Relaxed point defects in HgPbK2S4 (I-42m)

Each is one defect in a periodic cell, named by the atoms that it adds and removes. Nearby atoms may have rearranged, and its site needn't be the most stable one. Unless it was free, the lattice is the bulk crystal's, which may come from another functional.

One interstitial Ag atom (AgHg6K12Pb6S24), relaxed in r2SCAN+rVV10 with the lattice free:
49
Lattice="7.6734 -7.8609 0.0398 7.7112 7.8976 -0.0117 11.5848 11.8128 10.3357" pbc="T T T"
K 3.839 -0.018 0.038
Pb 11.53 -3.905 0.071
K 7.638 -3.836 0.076
Hg 7.652 0.024 0.064
K 11.504 0.048 0.076
Hg 15.242 0.246 0.095
K 7.755 4.032 0.055
Pb 11.589 3.98 0.073
S 10.201 -2.538 1.708
S 5.206 2.605 1.662
S 14.055 -1.301 1.839
S 9.055 1.413 1.843
S 16.741 1.426 1.84
S 12.988 2.553 1.829
S 10.171 5.405 1.811
S 6.374 -1.303 1.884
Hg 11.523 3.946 3.449
Hg 3.892 3.963 3.446
Pb 7.738 7.906 3.438
K 11.558 7.872 3.447
Pb 7.677 0.123 3.502
K 11.585 0.129 3.476
K 7.737 3.998 3.481
K 15.377 3.969 3.489
S 16.857 6.515 4.966
S 13.949 9.377 5.02
S 9.093 6.609 5.116
S 14.037 1.338 5.152
S 17.929 2.62 5.269
S 10.197 2.678 5.32
S 12.955 5.286 5.3
S 20.562 5.388 5.291
Pb 19.26 3.977 6.909
Hg 15.446 6.687 6.875
K 11.548 7.873 6.906
K 19.174 7.982 6.94
K 15.531 12.306 6.896
K 15.376 3.486 6.978
Hg 23.065 7.916 6.952
Pb 19.304 11.875 6.954
Ag 14.847 9.371 7.284
S 17.861 5.312 8.546
S 12.902 10.533 8.565
S 20.571 10.455 8.614
S 17.996 13.266 8.613
S 13.957 6.343 8.68
S 16.826 9.389 8.716
S 16.808 17.095 8.729
S 21.722 6.596 8.77
